Relaxed structures from a DFT study of CHCHC adsorbed on Al-terminated Al3Ta(110)

They can include metastable forms and reference structures, such as a clean host or a free molecule. Learned potentials proposed many of the starting structures, and made any amorphous part.

A slab (Al66C3H2Ta18), relaxed in rev-vdW-DF2 with the first 48 atoms held:
89
Lattice="10.8783 0 0 -2.7196 12.8247 0 0 0 25" pbc="T T F"
Al 1.36 2.138 6
Al 4.079 2.138 6
Al 6.799 2.138 6
Al 9.518 2.138 6
Al -1.36 6.412 6
Al 1.36 6.412 6
Al 4.079 6.412 6
Al 6.799 6.412 6
Al -1.36 10.687 6
Al 1.36 10.687 6
Al 4.079 10.687 6
Al 6.799 10.687 6
Al 0 0 7.36
Ta 2.72 0 7.36
Al 5.439 0 7.36
Ta 8.159 0 7.36
Ta 0 4.275 7.36
Al 2.72 4.275 7.36
Ta 5.439 4.275 7.36
Al 8.159 4.275 7.36
Al 0 8.55 7.36
Ta 2.72 8.55 7.36
Al 5.439 8.55 7.36
Ta 8.159 8.55 7.36
Al 1.36 2.138 8.72
Al 4.079 2.138 8.72
Al 6.799 2.138 8.72
Al 9.518 2.138 8.72
Al -1.36 6.412 8.72
Al 1.36 6.412 8.72
Al 4.079 6.412 8.72
Al 6.799 6.412 8.72
Al -1.36 10.687 8.72
Al 1.36 10.687 8.72
Al 4.079 10.687 8.72
Al 6.799 10.687 8.72
Ta 0 0 10.079
Al 2.72 0 10.079
Ta 5.439 0 10.079
Al 8.159 0 10.079
Al 0 4.275 10.079
Ta 2.72 4.275 10.079
Al 5.439 4.275 10.079
Ta 8.159 4.275 10.079
Ta 0 8.55 10.079
Al 2.72 8.55 10.079
Ta 5.439 8.55 10.079
Al 8.159 8.55 10.079
Al 1.36 2.14 11.417
Al 4.079 2.137 11.416
Al 6.799 2.135 11.416
Al 9.518 2.137 11.417
Al -1.356 6.406 11.408
Al 6.796 6.407 11.409
Al -1.358 10.692 11.408
Al 1.364 10.685 11.449
Al 4.075 10.685 11.447
Al 6.797 10.691 11.406
Al 1.368 6.418 11.452
Al 4.07 6.419 11.452
Ta 2.719 8.605 12.679
Ta 2.72 0.007 12.81
Ta 0.003 4.285 12.794
Ta 5.435 4.279 12.801
Ta 8.159 8.543 12.767
Ta 5.439 12.817 12.803
Al -0.002 8.534 12.946
Al 5.441 8.528 12.945
Al 2.719 4.324 12.991
Al 8.159 4.273 12.999
Al 2.72 12.8 12.996
Al 8.158 12.821 13.015
Al 6.809 6.406 14.049
Al 9.51 6.406 14.047
Al -1.379 10.665 14.047
Al 6.82 10.662 14.045
Al 1.359 2.146 14.055
Al 6.798 2.145 14.058
Al 9.517 2.14 14.051
Al 4.081 2.152 14.06
Al 1.352 6.474 14.187
Al 4.088 6.472 14.188
Al 1.308 10.673 14.157
Al 4.131 10.671 14.156
C 2.719 9.406 14.803
C 2.719 7.043 15.658
C 2.722 8.465 15.849
H 2.722 6.455 16.591
H 2.728 8.82 16.894

A slab (Al66C3H2Ta18), relaxed in rev-vdW-DF2 with the first 48 atoms held:
89
Lattice="10.8783 0 0 -2.7196 12.8247 0 0 0 25" pbc="T T F"
Al 1.36 2.138 6
Al 4.079 2.138 6
Al 6.799 2.138 6
Al 9.518 2.138 6
Al -1.36 6.412 6
Al 1.36 6.412 6
Al 4.079 6.412 6
Al 6.799 6.412 6
Al -1.36 10.687 6
Al 1.36 10.687 6
Al 4.079 10.687 6
Al 6.799 10.687 6
Al 0 0 7.36
Ta 2.72 0 7.36
Al 5.439 0 7.36
Ta 8.159 0 7.36
Ta 0 4.275 7.36
Al 2.72 4.275 7.36
Ta 5.439 4.275 7.36
Al 8.159 4.275 7.36
Al 0 8.55 7.36
Ta 2.72 8.55 7.36
Al 5.439 8.55 7.36
Ta 8.159 8.55 7.36
Al 1.36 2.138 8.72
Al 4.079 2.138 8.72
Al 6.799 2.138 8.72
Al 9.518 2.138 8.72
Al -1.36 6.412 8.72
Al 1.36 6.412 8.72
Al 4.079 6.412 8.72
Al 6.799 6.412 8.72
Al -1.36 10.687 8.72
Al 1.36 10.687 8.72
Al 4.079 10.687 8.72
Al 6.799 10.687 8.72
Ta 0 0 10.079
Al 2.72 0 10.079
Ta 5.439 0 10.079
Al 8.159 0 10.079
Al 0 4.275 10.079
Ta 2.72 4.275 10.079
Al 5.439 4.275 10.079
Ta 8.159 4.275 10.079
Ta 0 8.55 10.079
Al 2.72 8.55 10.079
Ta 5.439 8.55 10.079
Al 8.159 8.55 10.079
Al 1.355 2.141 11.407
Al 4.082 2.141 11.406
Al 6.807 2.139 11.41
Al 9.518 2.135 11.412
Al -1.349 6.405 11.405
Al 4.076 6.422 11.378
Al 6.801 6.414 11.411
Al -1.352 10.692 11.401
Al 6.796 10.693 11.407
Al 1.362 6.427 11.48
Al 1.356 10.671 11.478
Al 4.075 10.678 11.469
Ta 2.718 0.033 12.76
Ta -0.005 4.26 12.774
Ta 5.436 4.277 12.789
Ta 8.188 8.545 12.761
Ta 5.443 12.818 12.785
Al 5.453 0.036 12.927
Ta 2.741 8.544 12.919
Al 0.002 0.004 12.998
Al 2.719 4.251 12.953
Al 8.157 4.271 13.001
Al 0.004 8.543 12.978
Al 5.498 8.583 12.961
Al 1.355 2.135 14.05
Al 9.515 2.134 14.044
Al 4.191 6.411 13.973
Al 6.837 6.424 14.049
Al 9.499 6.413 14.04
Al -1.374 10.679 14.032
Al 6.863 10.683 14.049
Al 4.075 2.144 14.059
Al 6.806 2.138 14.059
Al 1.257 6.221 14.206
Al 4.238 10.706 14.189
Al 1.228 10.965 14.201
C 2.675 9.906 14.987
C 2.65 7.321 15.083
C 2.069 8.664 15.239
H 1.002 8.65 15.532
H 3.485 7.139 15.807

A slab (Al66C3H2Ta18), relaxed in rev-vdW-DF2 with the first 48 atoms held:
89
Lattice="10.8783 0 0 -2.7196 12.8247 0 0 0 25" pbc="T T F"
Al 1.36 2.138 6
Al 4.079 2.138 6
Al 6.799 2.138 6
Al 9.518 2.138 6
Al -1.36 6.412 6
Al 1.36 6.412 6
Al 4.079 6.412 6
Al 6.799 6.412 6
Al -1.36 10.687 6
Al 1.36 10.687 6
Al 4.079 10.687 6
Al 6.799 10.687 6
Al 0 0 7.36
Ta 2.72 0 7.36
Al 5.439 0 7.36
Ta 8.159 0 7.36
Ta 0 4.275 7.36
Al 2.72 4.275 7.36
Ta 5.439 4.275 7.36
Al 8.159 4.275 7.36
Al 0 8.55 7.36
Ta 2.72 8.55 7.36
Al 5.439 8.55 7.36
Ta 8.159 8.55 7.36
Al 1.36 2.138 8.72
Al 4.079 2.138 8.72
Al 6.799 2.138 8.72
Al 9.518 2.138 8.72
Al -1.36 6.412 8.72
Al 1.36 6.412 8.72
Al 4.079 6.412 8.72
Al 6.799 6.412 8.72
Al -1.36 10.687 8.72
Al 1.36 10.687 8.72
Al 4.079 10.687 8.72
Al 6.799 10.687 8.72
Ta 0 0 10.079
Al 2.72 0 10.079
Ta 5.439 0 10.079
Al 8.159 0 10.079
Al 0 4.275 10.079
Ta 2.72 4.275 10.079
Al 5.439 4.275 10.079
Ta 8.159 4.275 10.079
Ta 0 8.55 10.079
Al 2.72 8.55 10.079
Ta 5.439 8.55 10.079
Al 8.159 8.55 10.079
Al 1.361 2.134 11.407
Al 4.083 2.141 11.448
Al 6.794 2.14 11.449
Al 9.516 2.133 11.408
Al 1.362 6.419 11.409
Al 9.515 6.419 11.408
Al -1.36 10.688 11.417
Al 1.359 10.691 11.416
Al 4.079 10.688 11.416
Al 6.798 10.685 11.417
Al 4.089 6.407 11.451
Al 6.79 6.408 11.452
Ta 5.439 4.223 12.678
Ta 2.719 0.009 12.803
Ta -0.002 4.282 12.767
Ta 2.722 8.547 12.801
Ta 8.155 8.54 12.794
Ta 5.437 12.819 12.811
Al 2.716 4.298 12.944
Al 8.16 4.293 12.946
Al 0 0.005 13.015
Al 5.438 0.027 12.997
Al 5.439 8.503 12.989
Al -0.002 8.553 12.999
Al 1.337 2.164 14.045
Al 9.536 2.161 14.047
Al -1.353 6.42 14.048
Al 1.348 6.42 14.049
Al -1.359 10.685 14.051
Al 1.36 10.681 14.058
Al 4.076 10.674 14.06
Al 6.799 10.68 14.056
Al 4.026 2.157 14.156
Al 6.847 2.156 14.158
Al 4.067 6.358 14.186
Al 6.805 6.354 14.187
C 5.435 3.425 14.803
C 5.434 5.79 15.655
C 5.428 4.368 15.848
H 5.429 6.38 16.586
H 5.417 4.015 16.893
